Relaxed crystal structures

Ti13S24 (P-1), relaxed in r2SCAN:
{"group": "P-1", "cell": {"a": 9.003, "b": 9.011, "c": 10.272, "alpha": 67.66, "beta": 67.59, "gamma": 82.44}, "sites": [["Ti", "1a", 0, 0, 0], ["Ti", "1c", 0, 0.5, 0], ["Ti", "1d", 0.5, 0, 0], ["Ti", "2i", 0.0046, 0.5016, 0.6599], ["Ti", "2i", 0.2456, 0.2594, 0.1679], ["Ti", "2i", 0.2492, 0.2555, 0.4963], ["Ti", "2i", 0.253, 0.2503, 0.8319], ["Ti", "2i", 0.4898, 0.0057, 0.333], ["S", "2i", 0.0383, 0.701, 0.7533], ["S", "2i", 0.039, 0.7043, 0.4187], ["S", "2i", 0.0421, 0.7084, 0.0834], ["S", "2i", 0.2079, 0.0415, 0.0841], ["S", "2i", 0.2083, 0.0414, 0.7502], ["S", "2i", 0.21, 0.0488, 0.4133], ["S", "2i", 0.2861, 0.4566, 0.2533], ["S", "2i", 0.287, 0.4542, 0.9191], ["S", "2i", 0.2888, 0.454, 0.5858], ["S", "2i", 0.4632, 0.7971, 0.2468], ["S", "2i", 0.4668, 0.7967, 0.9134], ["S", "2i", 0.4675, 0.7983, 0.5767]]}

Ti17S20 (R3m), relaxed in r2SCAN:
{"group": "R3m", "cell": {"a": 6.666, "c": 46.144}, "sites": [["Ti", "3a", 0, 0, 0.1683], ["Ti", "3a", 0, 0, 0.0307], ["Ti", "9b", 0.4995, 0.5005, 0.0309], ["Ti", "3a", 0, 0, 0.9613], ["Ti", "9b", 0.5002, 0.4998, 0.9615], ["Ti", "3a", 0, 0, 0.0994], ["Ti", "9b", 0.5017, 0.4983, 0.1008], ["Ti", "3a", 0, 0, 0.8923], ["Ti", "9b", 0.4989, 0.5011, 0.8919], ["S", "3a", 0, 0, 0.3296], ["S", "9b", 0.8334, 0.1666, -0.0038], ["S", "3a", 0, 0, 0.3984], ["S", "9b", 0.8328, 0.1672, 0.0645], ["S", "3a", 0, 0, 0.2611], ["S", "9b", 0.8329, 0.1671, 0.9279], ["S", "3a", 0, 0, 0.7976], ["S", "9b", 0.1653, 0.8347, 0.1316], ["S", "3a", 0, 0, 0.5288], ["S", "9b", 0.1612, 0.8388, 0.8611]]}

Ti37S40 (P-6m2), relaxed in r2SCAN:
{"group": "P-6m2", "cell": {"a": 6.551, "c": 32.022}, "sites": [["Ti", "1a", 0, 0, 0], ["Ti", "2g", 0, 0, 0.0985], ["Ti", "6n", 0.4962, 0.5038, 0.0969], ["Ti", "2g", 0, 0, 0.1991], ["Ti", "6n", 0.5002, 0.4998, 0.1992], ["Ti", "2g", 0, 0, 0.2996], ["Ti", "6n", 0.5, 0.5, 0.2996], ["Ti", "2g", 0, 0, 0.3998], ["Ti", "6n", 0.5, 0.5, 0.3998], ["Ti", "1b", 0, 0, 0.5], ["Ti", "3k", 0.5, 0.5, 0.5], ["S", "2h", "1/3", "2/3", 0.0514], ["S", "6n", 0.8369, 0.1631, 0.0511], ["S", "2h", "1/3", "2/3", 0.1496], ["S", "6n", 0.8329, 0.1671, 0.1497], ["S", "2h", "1/3", "2/3", 0.2495], ["S", "6n", 0.8334, 0.1666, 0.2496], ["S", "2h", "1/3", "2/3", 0.3497], ["S", "6n", 0.8333, 0.1667, 0.3497], ["S", "2h", "1/3", "2/3", 0.4499], ["S", "6n", 0.8333, 0.1667, 0.4499]]}

Ti15S16 (Cm), relaxed in r2SCAN:
{"group": "Cm", "cell": {"a": 8.546, "b": 3.271, "c": 34.335, "beta": 97.37}, "sites": [["Ti", "2a", 0.3125, 0, 0.0625], ["Ti", "2a", 0.6294, 0, 0.128], ["Ti", "2a", 0.9428, 0, 0.1905], ["Ti", "2a", 0.2559, 0, 0.253], ["Ti", "2a", 0.5694, 0, 0.3154], ["Ti", "2a", 0.883, 0, 0.3778], ["Ti", "2a", 0.1967, 0, 0.4401], ["Ti", "2a", 0.5105, 0, 0.5024], ["Ti", "2a", 0.8244, 0, 0.5647], ["Ti", "2a", 0.1383, 0, 0.6271], ["Ti", "2a", 0.4523, 0, 0.6894], ["Ti", "2a", 0.766, 0, 0.7518], ["Ti", "2a", 0.08, 0, 0.8141], ["Ti", "2a", 0.392, 0, 0.8766], ["Ti", "2a", 0.7144, 0, 0.9405], ["S", "2a", 0.7445, 0, 0.0129], ["S", "2a", 0.0423, 0, 0.0777], ["S", "2a", 0.3506, 0, 0.1386], ["S", "2a", 0.6623, 0, 0.201], ["S", "2a", 0.9749, 0, 0.2634], ["S", "2a", 0.2883, 0, 0.3258], ["S", "2a", 0.6019, 0, 0.3882], ["S", "2a", 0.9156, 0, 0.4505], ["S", "2a", 0.2294, 0, 0.5128], ["S", "2a", 0.5433, 0, 0.5752], ["S", "2a", 0.8572, 0, 0.6375], ["S", "2a", 0.1711, 0, 0.6998], ["S", "2a", 0.4847, 0, 0.7622], ["S", "2a", 0.7982, 0, 0.8246], ["S", "2a", 0.1117, 0, 0.8871], ["S", "2a", 0.4191, 0, 0.947]]}

Ti13S14 (Pm), relaxed in r2SCAN:
{"group": "Pm", "cell": {"a": 6.498, "b": 3.275, "c": 39.435, "beta": 95.87}, "sites": [["Ti", "1b", 0.6429, 0.5, 0.0357], ["Ti", "1a", 0.2808, 0, 0.0745], ["Ti", "1b", 0.9241, 0.5, 0.1117], ["Ti", "1a", 0.5704, 0, 0.1473], ["Ti", "1b", 0.2146, 0.5, 0.1829], ["Ti", "1a", 0.8588, 0, 0.2186], ["Ti", "1b", 0.5032, 0.5, 0.2542], ["Ti", "1a", 0.1473, 0, 0.2898], ["Ti", "1b", 0.7915, 0.5, 0.3254], ["Ti", "1a", 0.4356, 0, 0.3609], ["Ti", "1b", 0.0797, 0.5, 0.3965], ["Ti", "1a", 0.7238, 0, 0.4321], ["Ti", "1b", 0.3679, 0.5, 0.4677], ["Ti", "1a", 0.0119, 0, 0.5033], ["Ti", "1b", 0.656, 0.5, 0.5388], ["Ti", "1a", 0.3001, 0, 0.5744], ["Ti", "1b", 0.9442, 0.5, 0.61], ["Ti", "1a", 0.5884, 0, 0.6456], ["Ti", "1b", 0.2326, 0.5, 0.6811], ["Ti", "1a", 0.8769, 0, 0.7167], ["Ti", "1b", 0.5211, 0.5, 0.7524], ["Ti", "1a", 0.1657, 0, 0.788], ["Ti", "1b", 0.8111, 0.5, 0.8235], ["Ti", "1a", 0.4542, 0, 0.8594], ["Ti", "1b", 0.1053, 0.5, 0.8958], ["Ti", "1a", 0.7432, 0, 0.9328], ["S", "1b", 0.2805, 0.5, 0.0299], ["S", "1a", 0.9053, 0, 0.0659], ["S", "1b", 0.5461, 0.5, 0.1003], ["S", "1a", 0.191, 0, 0.1355], ["S", "1b", 0.8341, 0.5, 0.1713], ["S", "1a", 0.4773, 0, 0.2068], ["S", "1b", 0.1216, 0.5, 0.2423], ["S", "1a", 0.7657, 0, 0.2779], ["S", "1b", 0.4099, 0.5, 0.3135], ["S", "1a", 0.054, 0, 0.3491], ["S", "1b", 0.6981, 0.5, 0.3847], ["S", "1a", 0.3422, 0, 0.4203], ["S", "1b", 0.9863, 0.5, 0.4558], ["S", "1a", 0.6304, 0, 0.4914], ["S", "1b", 0.2745, 0.5, 0.527], ["S", "1a", 0.9186, 0, 0.5626], ["S", "1b", 0.5627, 0.5, 0.5982], ["S", "1a", 0.2069, 0, 0.6337], ["S", "1b", 0.851, 0.5, 0.6693], ["S", "1a", 0.4953, 0, 0.7049], ["S", "1b", 0.1394, 0.5, 0.7405], ["S", "1a", 0.7838, 0, 0.7761], ["S", "1b", 0.4278, 0.5, 0.8116], ["S", "1a", 0.0721, 0, 0.8473], ["S", "1b", 0.7159, 0.5, 0.8824], ["S", "1a", 0.36, 0, 0.9171], ["S", "1b", 0.9879, 0.5, 0.9517], ["S", "1a", 0.6606, 0, 0.9926]]}

Ti19S20 (Cm), relaxed in r2SCAN:
{"group": "Cm", "cell": {"a": 8.549, "b": 3.27, "c": 42.672, "beta": 94.47}, "sites": [["Ti", "2a", 0.2997, 0, 0.05], ["Ti", "2a", 0.6031, 0, 0.1025], ["Ti", "2a", 0.9038, 0, 0.1525], ["Ti", "2a", 0.2041, 0, 0.2025], ["Ti", "2a", 0.5048, 0, 0.2525], ["Ti", "2a", 0.8055, 0, 0.3024], ["Ti", "2a", 0.1065, 0, 0.3523], ["Ti", "2a", 0.4075, 0, 0.4022], ["Ti", "2a", 0.7086, 0, 0.4521], ["Ti", "2a", 0.0097, 0, 0.5019], ["Ti", "2a", 0.3109, 0, 0.5518], ["Ti", "2a", 0.6121, 0, 0.6017], ["Ti", "2a", 0.9133, 0, 0.6516], ["Ti", "2a", 0.2144, 0, 0.7015], ["Ti", "2a", 0.5156, 0, 0.7514], ["Ti", "2a", 0.8165, 0, 0.8013], ["Ti", "2a", 0.1177, 0, 0.8512], ["Ti", "2a", 0.417, 0, 0.9012], ["Ti", "2a", 0.7264, 0, 0.9524], ["S", "2a", 0.7417, 0, 0.0103], ["S", "2a", 0.0265, 0, 0.0622], ["S", "2a", 0.3222, 0, 0.1109], ["S", "2a", 0.6212, 0, 0.1609], ["S", "2a", 0.921, 0, 0.2108], ["S", "2a", 0.2215, 0, 0.2608], ["S", "2a", 0.5223, 0, 0.3107], ["S", "2a", 0.8232, 0, 0.3606], ["S", "2a", 0.1243, 0, 0.4105], ["S", "2a", 0.4254, 0, 0.4604], ["S", "2a", 0.7265, 0, 0.5103], ["S", "2a", 0.0277, 0, 0.5602], ["S", "2a", 0.3289, 0, 0.61], ["S", "2a", 0.63, 0, 0.6599], ["S", "2a", 0.9312, 0, 0.7098], ["S", "2a", 0.2322, 0, 0.7597], ["S", "2a", 0.5331, 0, 0.8096], ["S", "2a", 0.8339, 0, 0.8595], ["S", "2a", 0.1346, 0, 0.9096], ["S", "2a", 0.4297, 0, 0.9576]]}

Ti24S25 (C2), relaxed in r2SCAN:
{"group": "C2", "cell": {"a": 7.196, "b": 5.668, "c": 36.534, "beta": 91.23}, "sites": [["Ti", "4c", 0.3807, 0.003, 0.0409], ["Ti", "4c", 0.7836, 0.0008, 0.0814], ["Ti", "4c", 0.185, -0.001, 0.1212], ["Ti", "4c", 0.5866, 0, 0.1613], ["Ti", "4c", -0.0121, -0.0005, 0.2012], ["Ti", "4c", 0.3894, -0.0003, 0.241], ["Ti", "4c", 0.791, -0.0005, 0.2809], ["Ti", "4c", 0.1926, -0.0006, 0.3207], ["Ti", "4c", 0.5942, -0.0006, 0.3606], ["Ti", "4c", -0.0042, -0.0007, 0.4004], ["Ti", "4c", 0.3975, -0.0008, 0.4402], ["Ti", "4c", 0.7992, -0.0007, 0.4801], ["S", "4c", 0.1832, 0.3454, 0.0223], ["S", "4c", 0.5897, 0.3349, 0.0621], ["S", "4c", -0.015, 0.3345, 0.1016], ["S", "4c", 0.3863, 0.3333, 0.1414], ["S", "4c", 0.7874, 0.333, 0.1813], ["S", "4c", 0.1887, 0.3329, 0.2211], ["S", "4c", 0.5903, 0.3327, 0.261], ["S", "4c", -0.0082, 0.3326, 0.3008], ["S", "4c", 0.3934, 0.3326, 0.3407], ["S", "4c", 0.7951, 0.3325, 0.3805], ["S", "4c", 0.1967, 0.3324, 0.4203], ["S", "4c", 0.5984, 0.3324, 0.4602], ["S", "2b", 0, 0.3324, 0.5]]}

Ti17S18 (C2), relaxed in r2SCAN:
{"group": "C2", "cell": {"a": 7.19, "b": 5.673, "c": 26.351, "beta": 91.7}, "sites": [["Ti", "4c", 0.6315, 0.997, 0.057], ["Ti", "4c", 0.2388, 1.0001, 0.113], ["Ti", "4c", 0.8475, 0.0018, 0.168], ["Ti", "4c", 0.4561, 0.0008, 0.2238], ["Ti", "4c", 0.0652, 0.0011, 0.279], ["Ti", "4c", 0.6739, 0.0009, 0.3343], ["Ti", "4c", 0.2826, 0.001, 0.3895], ["Ti", "4c", 0.8913, 0.001, 0.4448], ["Ti", "2b", 0, 0.501, 0.5], ["S", "4c", 0.8226, 0.6528, 0.031], ["S", "4c", 0.4273, 0.6667, 0.0863], ["S", "4c", 0.0424, 0.6659, 0.1409], ["S", "4c", 0.6516, 0.6675, 0.1962], ["S", "4c", 0.2606, 0.6678, 0.2514], ["S", "4c", 0.8696, 0.6679, 0.3067], ["S", "4c", 0.4783, 0.668, 0.3619], ["S", "4c", 0.087, 0.6679, 0.4171], ["S", "4c", 0.6957, 0.668, 0.4724]]}

Ti15S16 (Cm), relaxed in PBEsol:
{"group": "Cm", "cell": {"a": 8.452, "b": 3.226, "c": 33.91, "beta": 97.06}, "sites": [["Ti", "2a", 0.3125, 0, 0.0625], ["Ti", "2a", 0.628, 0, 0.1274], ["Ti", "2a", 0.9412, 0, 0.19], ["Ti", "2a", 0.2543, 0, 0.2524], ["Ti", "2a", 0.5677, 0, 0.3149], ["Ti", "2a", 0.8812, 0, 0.3772], ["Ti", "2a", 0.1949, 0, 0.4396], ["Ti", "2a", 0.5087, 0, 0.5019], ["Ti", "2a", 0.8225, 0, 0.5642], ["Ti", "2a", 0.1362, 0, 0.6266], ["Ti", "2a", 0.45, 0, 0.6889], ["Ti", "2a", 0.7635, 0, 0.7513], ["Ti", "2a", 0.0773, 0, 0.8137], ["Ti", "2a", 0.3893, 0, 0.8762], ["Ti", "2a", 0.7087, 0, 0.94], ["S", "2a", 0.7459, 0, 0.0122], ["S", "2a", 0.04, 0, 0.0767], ["S", "2a", 0.349, 0, 0.138], ["S", "2a", 0.6606, 0, 0.2004], ["S", "2a", 0.9732, 0, 0.2628], ["S", "2a", 0.2865, 0, 0.3252], ["S", "2a", 0.6001, 0, 0.3876], ["S", "2a", 0.9138, 0, 0.45], ["S", "2a", 0.2275, 0, 0.5123], ["S", "2a", 0.5413, 0, 0.5747], ["S", "2a", 0.8551, 0, 0.637], ["S", "2a", 0.1688, 0, 0.6994], ["S", "2a", 0.4823, 0, 0.7617], ["S", "2a", 0.7956, 0, 0.8241], ["S", "2a", 0.1089, 0, 0.8868], ["S", "2a", 0.4162, 0, 0.947]]}

Ti18S19 (Cm), relaxed in r2SCAN:
{"group": "Cm", "cell": {"a": 8.579, "b": 3.263, "c": 39.939, "beta": 92.75}, "sites": [["Ti", "2a", 0, 0, 0], ["Ti", "2a", 0.2944, 0, 0.0547], ["Ti", "2a", 0.5875, 0, 0.108], ["Ti", "2a", 0.8806, 0, 0.1613], ["Ti", "2a", 0.174, 0, 0.2145], ["Ti", "2a", 0.4674, 0, 0.2677], ["Ti", "2a", 0.7608, 0, 0.3209], ["Ti", "2a", 0.0542, 0, 0.3741], ["Ti", "2a", 0.3476, 0, 0.4273], ["Ti", "2a", 0.641, 0, 0.4805], ["Ti", "2a", 0.9345, 0, 0.5337], ["Ti", "2a", 0.2279, 0, 0.5869], ["Ti", "2a", 0.5213, 0, 0.6401], ["Ti", "2a", 0.8148, 0, 0.6934], ["Ti", "2a", 0.108, 0, 0.7466], ["Ti", "2a", 0.4016, 0, 0.7999], ["Ti", "2a", 0.6935, 0, 0.8531], ["Ti", "2a", 0.9909, 0, 0.9098], ["S", "2a", 0.7226, 0, 0.0115], ["S", "2a", 0.0116, 0, 0.0637], ["S", "2a", 0.3037, 0, 0.1169], ["S", "2a", 0.5964, 0, 0.1701], ["S", "2a", 0.8897, 0, 0.2234], ["S", "2a", 0.183, 0, 0.2766], ["S", "2a", 0.4764, 0, 0.3298], ["S", "2a", 0.7698, 0, 0.383], ["S", "2a", 0.0633, 0, 0.4362], ["S", "2a", 0.3567, 0, 0.4894], ["S", "2a", 0.6501, 0, 0.5426], ["S", "2a", 0.9435, 0, 0.5958], ["S", "2a", 0.2369, 0, 0.649], ["S", "2a", 0.5302, 0, 0.7022], ["S", "2a", 0.8233, 0, 0.7554], ["S", "2a", 0.116, 0, 0.8086], ["S", "2a", 0.4077, 0, 0.8619], ["S", "2a", 0.6953, 0, 0.9121], ["S", "2a", 0.4318, 0, 0.9573]]}

Ti23S25 (Pm), relaxed in r2SCAN:
{"group": "Pm", "cell": {"a": 6.517, "b": 3.268, "c": 34.653, "beta": 95.41}, "sites": [["Ti", "1b", 0.6414, 0.5, 0.0406], ["Ti", "1a", 0.2836, 0, 0.0838], ["Ti", "1b", 0.9236, 0.5, 0.1253], ["Ti", "1a", 0.5684, 0, 0.1661], ["Ti", "1b", 0.2102, 0.5, 0.2065], ["Ti", "1a", 0.8525, 0, 0.2471], ["Ti", "1b", 0.4948, 0.5, 0.2876], ["Ti", "1a", 0.137, 0, 0.3281], ["Ti", "1b", 0.7791, 0.5, 0.3685], ["Ti", "1a", 0.4212, 0, 0.409], ["Ti", "1b", 0.0633, 0.5, 0.4495], ["Ti", "1a", 0.7054, 0, 0.4899], ["Ti", "1b", 0.3475, 0.5, 0.5304], ["Ti", "1a", 0.9896, 0, 0.5708], ["Ti", "1b", 0.6318, 0.5, 0.6113], ["Ti", "1a", 0.274, 0, 0.6518], ["Ti", "1b", 0.9161, 0.5, 0.6923], ["Ti", "1a", 0.5586, 0, 0.7328], ["Ti", "1b", 0.2014, 0.5, 0.7731], ["Ti", "1a", 0.8434, 0, 0.8141], ["Ti", "1b", 0.4867, 0.5, 0.8544], ["Ti", "1a", 0.1359, 0, 0.8953], ["Ti", "1b", 0.7697, 0.5, 0.9417], ["S", "1b", 0.2811, 0.5, 0.034], ["S", "1a", 0.9069, 0, 0.0727], ["S", "1b", 0.5483, 0.5, 0.1128], ["S", "1a", 0.1889, 0, 0.1527], ["S", "1b", 0.8309, 0.5, 0.1932], ["S", "1a", 0.472, 0, 0.2337], ["S", "1b", 0.1142, 0.5, 0.2741], ["S", "1a", 0.7563, 0, 0.3146], ["S", "1b", 0.3984, 0.5, 0.355], ["S", "1a", 0.0405, 0, 0.3955], ["S", "1b", 0.6826, 0.5, 0.436], ["S", "1a", 0.3247, 0, 0.4764], ["S", "1b", 0.9669, 0.5, 0.5169], ["S", "1a", 0.609, 0, 0.5574], ["S", "1b", 0.2511, 0.5, 0.5978], ["S", "1a", 0.8933, 0, 0.6383], ["S", "1b", 0.5355, 0.5, 0.6788], ["S", "1a", 0.1777, 0, 0.7191], ["S", "1b", 0.8197, 0.5, 0.7597], ["S", "1a", 0.4615, 0, 0.8002], ["S", "1b", 0.1036, 0.5, 0.8401], ["S", "1a", 0.7454, 0, 0.8816], ["S", "1b", 0.3833, 0.5, 0.9187], ["S", "1a", 0.0328, 0, 0.9588], ["S", "1a", 0.6218, 0, 0.989]]}

Ti7S8 (Amm2), relaxed in PBEsol:
{"group": "Amm2", "cell": {"a": 3.237, "b": 3.171, "c": 43.208}, "sites": [["Ti", "2a", 0, 0, 0], ["Ti", "2b", 0.5, 0, 0.0673], ["Ti", "2a", 0, 0, 0.132], ["Ti", "2b", 0.5, 0, 0.1967], ["Ti", "2a", 0, 0, 0.2615], ["Ti", "2b", 0.5, 0, 0.3262], ["Ti", "2a", 0, 0, 0.392], ["S", "2b", 0.5, 0, 0.5242], ["S", "2a", 0, 0, 0.5888], ["S", "2b", 0.5, 0, 0.6535], ["S", "2a", 0, 0, 0.7183], ["S", "2b", 0.5, 0, 0.783], ["S", "2a", 0, 0, 0.8479], ["S", "2b", 0.5, 0, 0.9116], ["S", "2a", 0, 0, 0.4606]]}

Ti29S30 (Cm), relaxed in PBEsol:
{"group": "Cm", "cell": {"a": 8.48, "b": 3.219, "c": 62.456, "beta": 90.67}, "sites": [["Ti", "2a", 0, 0, 0], ["Ti", "2a", 0.2851, 0, 0.0344], ["Ti", "2a", 0.5701, 0, 0.0681], ["Ti", "2a", 0.8555, 0, 0.1017], ["Ti", "2a", 0.1413, 0, 0.1353], ["Ti", "2a", 0.4272, 0, 0.1689], ["Ti", "2a", 0.7131, 0, 0.2025], ["Ti", "2a", -0.0009, 0, 0.2361], ["Ti", "2a", 0.2851, 0, 0.2697], ["Ti", "2a", 0.571, 0, 0.3033], ["Ti", "2a", 0.8569, 0, 0.3369], ["Ti", "2a", 0.1429, 0, 0.3705], ["Ti", "2a", 0.4288, 0, 0.4041], ["Ti", "2a", 0.7147, 0, 0.4377], ["Ti", "2a", 0.0007, 0, 0.4713], ["Ti", "2a", 0.2866, 0, 0.5049], ["Ti", "2a", 0.5725, 0, 0.5385], ["Ti", "2a", 0.8585, 0, 0.5721], ["Ti", "2a", 0.1444, 0, 0.6057], ["Ti", "2a", 0.4304, 0, 0.6393], ["Ti", "2a", 0.7164, 0, 0.6729], ["Ti", "2a", 0.0024, 0, 0.7065], ["Ti", "2a", 0.2883, 0, 0.7401], ["Ti", "2a", 0.5743, 0, 0.7737], ["Ti", "2a", 0.8603, 0, 0.8073], ["Ti", "2a", 0.146, 0, 0.8409], ["Ti", "2a", 0.432, 0, 0.8746], ["Ti", "2a", 0.7162, 0, 0.9082], ["Ti", "2a", 0.0032, 0, 0.9437], ["S", "2a", 0.7195, 0, 0.0069], ["S", "2a", 0.0008, 0, 0.0401], ["S", "2a", 0.2849, 0, 0.0737], ["S", "2a", 0.5701, 0, 0.1073], ["S", "2a", 0.8558, 0, 0.1409], ["S", "2a", 0.1416, 0, 0.1745], ["S", "2a", 0.4275, 0, 0.2081], ["S", "2a", 0.7135, 0, 0.2417], ["S", "2a", -0.0006, 0, 0.2753], ["S", "2a", 0.2854, 0, 0.3089], ["S", "2a", 0.5713, 0, 0.3425], ["S", "2a", 0.8573, 0, 0.3761], ["S", "2a", 0.1432, 0, 0.4097], ["S", "2a", 0.4291, 0, 0.4433], ["S", "2a", 0.7151, 0, 0.4769], ["S", "2a", 0.001, 0, 0.5105], ["S", "2a", 0.2869, 0, 0.5441], ["S", "2a", 0.5729, 0, 0.5777], ["S", "2a", 0.8588, 0, 0.6113], ["S", "2a", 0.1448, 0, 0.6449], ["S", "2a", 0.4307, 0, 0.6785], ["S", "2a", 0.7167, 0, 0.7121], ["S", "2a", 0.0027, 0, 0.7457], ["S", "2a", 0.2886, 0, 0.7793], ["S", "2a", 0.5745, 0, 0.8129], ["S", "2a", 0.8601, 0, 0.8465], ["S", "2a", 0.1452, 0, 0.8801], ["S", "2a", 0.4293, 0, 0.9137], ["S", "2a", 0.709, 0, 0.9458], ["S", "2a", 0.4324, 0, 0.9732]]}

Ti39S40 (Cm), relaxed in PBEsol:
{"group": "Cm", "cell": {"a": 8.477, "b": 3.219, "c": 83.466, "beta": 91.49}, "sites": [["Ti", "2a", 0, 0, 0], ["Ti", "2a", 0.2888, 0, 0.0257], ["Ti", "2a", 0.5773, 0, 0.051], ["Ti", "2a", 0.8663, 0, 0.0761], ["Ti", "2a", 0.1557, 0, 0.1013], ["Ti", "2a", 0.4451, 0, 0.1264], ["Ti", "2a", 0.7346, 0, 0.1516], ["Ti", "2a", 0.0241, 0, 0.1767], ["Ti", "2a", 0.3136, 0, 0.2019], ["Ti", "2a", 0.6031, 0, 0.227], ["Ti", "2a", 0.8925, 0, 0.2522], ["Ti", "2a", 0.182, 0, 0.2773], ["Ti", "2a", 0.4714, 0, 0.3025], ["Ti", "2a", 0.7609, 0, 0.3276], ["Ti", "2a", 0.0503, 0, 0.3528], ["Ti", "2a", 0.3398, 0, 0.3779], ["Ti", "2a", 0.6292, 0, 0.4031], ["Ti", "2a", 0.9187, 0, 0.4282], ["Ti", "2a", 0.2081, 0, 0.4534], ["Ti", "2a", 0.4976, 0, 0.4785], ["Ti", "2a", 0.787, 0, 0.5037], ["Ti", "2a", 0.0764, 0, 0.5288], ["Ti", "2a", 0.3659, 0, 0.554], ["Ti", "2a", 0.6553, 0, 0.5791], ["Ti", "2a", 0.9448, 0, 0.6043], ["Ti", "2a", 0.2342, 0, 0.6294], ["Ti", "2a", 0.5236, 0, 0.6546], ["Ti", "2a", 0.8131, 0, 0.6797], ["Ti", "2a", 0.1025, 0, 0.7049], ["Ti", "2a", 0.392, 0, 0.73], ["Ti", "2a", 0.6815, 0, 0.7552], ["Ti", "2a", 0.971, 0, 0.7803], ["Ti", "2a", 0.2605, 0, 0.8055], ["Ti", "2a", 0.5501, 0, 0.8306], ["Ti", "2a", 0.8396, 0, 0.8558], ["Ti", "2a", 0.1288, 0, 0.8809], ["Ti", "2a", 0.4184, 0, 0.9061], ["Ti", "2a", 0.7062, 0, 0.9313], ["Ti", "2a", 0.9969, 0, 0.9579], ["S", "2a", 0.7202, 0, 0.0052], ["S", "2a", 0.005, 0, 0.03], ["S", "2a", 0.2927, 0, 0.0552], ["S", "2a", 0.5814, 0, 0.0803], ["S", "2a", 0.8707, 0, 0.1055], ["S", "2a", 0.1601, 0, 0.1306], ["S", "2a", 0.4496, 0, 0.1558], ["S", "2a", 0.739, 0, 0.1809], ["S", "2a", 0.0285, 0, 0.2061], ["S", "2a", 0.318, 0, 0.2312], ["S", "2a", 0.6075, 0, 0.2564], ["S", "2a", 0.8969, 0, 0.2815], ["S", "2a", 0.1864, 0, 0.3067], ["S", "2a", 0.4758, 0, 0.3318], ["S", "2a", 0.7653, 0, 0.357], ["S", "2a", 0.0547, 0, 0.3821], ["S", "2a", 0.3442, 0, 0.4073], ["S", "2a", 0.6336, 0, 0.4324], ["S", "2a", 0.9231, 0, 0.4576], ["S", "2a", 0.2125, 0, 0.4827], ["S", "2a", 0.502, 0, 0.5079], ["S", "2a", 0.7914, 0, 0.533], ["S", "2a", 0.0808, 0, 0.5582], ["S", "2a", 0.3703, 0, 0.5833], ["S", "2a", 0.6597, 0, 0.6085], ["S", "2a", 0.9492, 0, 0.6336], ["S", "2a", 0.2386, 0, 0.6588], ["S", "2a", 0.5281, 0, 0.6839], ["S", "2a", 0.8175, 0, 0.7091], ["S", "2a", 0.107, 0, 0.7342], ["S", "2a", 0.3965, 0, 0.7594], ["S", "2a", 0.686, 0, 0.7845], ["S", "2a", 0.9755, 0, 0.8096], ["S", "2a", 0.2649, 0, 0.8348], ["S", "2a", 0.5543, 0, 0.8599], ["S", "2a", 0.8435, 0, 0.8851], ["S", "2a", 0.1322, 0, 0.9102], ["S", "2a", 0.4199, 0, 0.9354], ["S", "2a", 0.703, 0, 0.9594], ["S", "2a", 0.4293, 0, 0.9799]]}

Ti31S32 (Cm), relaxed in r2SCAN:
{"group": "Cm", "cell": {"a": 8.571, "b": 3.264, "c": 67.663, "beta": 94.08}, "sites": [["Ti", "2a", 0, 0, 0], ["Ti", "2a", 0.3004, 0, 0.0324], ["Ti", "2a", 0.5992, 0, 0.0639], ["Ti", "2a", 0.8981, 0, 0.0953], ["Ti", "2a", 0.1974, 0, 0.1268], ["Ti", "2a", 0.4966, 0, 0.1583], ["Ti", "2a", 0.7958, 0, 0.1897], ["Ti", "2a", 0.095, 0, 0.2212], ["Ti", "2a", 0.3943, 0, 0.2526], ["Ti", "2a", 0.6935, 0, 0.2841], ["Ti", "2a", 0.9927, 0, 0.3155], ["Ti", "2a", 0.292, 0, 0.347], ["Ti", "2a", 0.5912, 0, 0.3784], ["Ti", "2a", 0.8904, 0, 0.4099], ["Ti", "2a", 0.1897, 0, 0.4413], ["Ti", "2a", 0.489, 0, 0.4728], ["Ti", "2a", 0.7882, 0, 0.5042], ["Ti", "2a", 0.0875, 0, 0.5357], ["Ti", "2a", 0.3868, 0, 0.5671], ["Ti", "2a", 0.686, 0, 0.5985], ["Ti", "2a", 0.9853, 0, 0.63], ["Ti", "2a", 0.2846, 0, 0.6614], ["Ti", "2a", 0.5838, 0, 0.6929], ["Ti", "2a", 0.8831, 0, 0.7243], ["Ti", "2a", 0.1824, 0, 0.7558], ["Ti", "2a", 0.4817, 0, 0.7872], ["Ti", "2a", 0.781, 0, 0.8187], ["Ti", "2a", 0.0801, 0, 0.8502], ["Ti", "2a", 0.3796, 0, 0.8817], ["Ti", "2a", 0.6772, 0, 0.9131], ["Ti", "2a", 0.9808, 0, 0.9467], ["S", "2a", 0.7238, 0, 0.0068], ["S", "2a", 0.0185, 0, 0.0377], ["S", "2a", 0.3164, 0, 0.0691], ["S", "2a", 0.6149, 0, 0.1006], ["S", "2a", 0.914, 0, 0.132], ["S", "2a", 0.2132, 0, 0.1635], ["S", "2a", 0.5124, 0, 0.1949], ["S", "2a", 0.8116, 0, 0.2264], ["S", "2a", 0.1109, 0, 0.2579], ["S", "2a", 0.4101, 0, 0.2893], ["S", "2a", 0.7093, 0, 0.3208], ["S", "2a", 0.0086, 0, 0.3522], ["S", "2a", 0.3078, 0, 0.3836], ["S", "2a", 0.607, 0, 0.4151], ["S", "2a", 0.9063, 0, 0.4465], ["S", "2a", 0.2055, 0, 0.478], ["S", "2a", 0.5048, 0, 0.5094], ["S", "2a", 0.8041, 0, 0.5409], ["S", "2a", 0.1033, 0, 0.5723], ["S", "2a", 0.4026, 0, 0.6038], ["S", "2a", 0.7019, 0, 0.6352], ["S", "2a", 0.0011, 0, 0.6667], ["S", "2a", 0.3004, 0, 0.6981], ["S", "2a", 0.5997, 0, 0.7296], ["S", "2a", 0.899, 0, 0.761], ["S", "2a", 0.1983, 0, 0.7925], ["S", "2a", 0.4974, 0, 0.8239], ["S", "2a", 0.7964, 0, 0.8554], ["S", "2a", 0.0949, 0, 0.8868], ["S", "2a", 0.3924, 0, 0.9183], ["S", "2a", 0.6856, 0, 0.948], ["S", "2a", 0.427, 0, 0.9748]]}
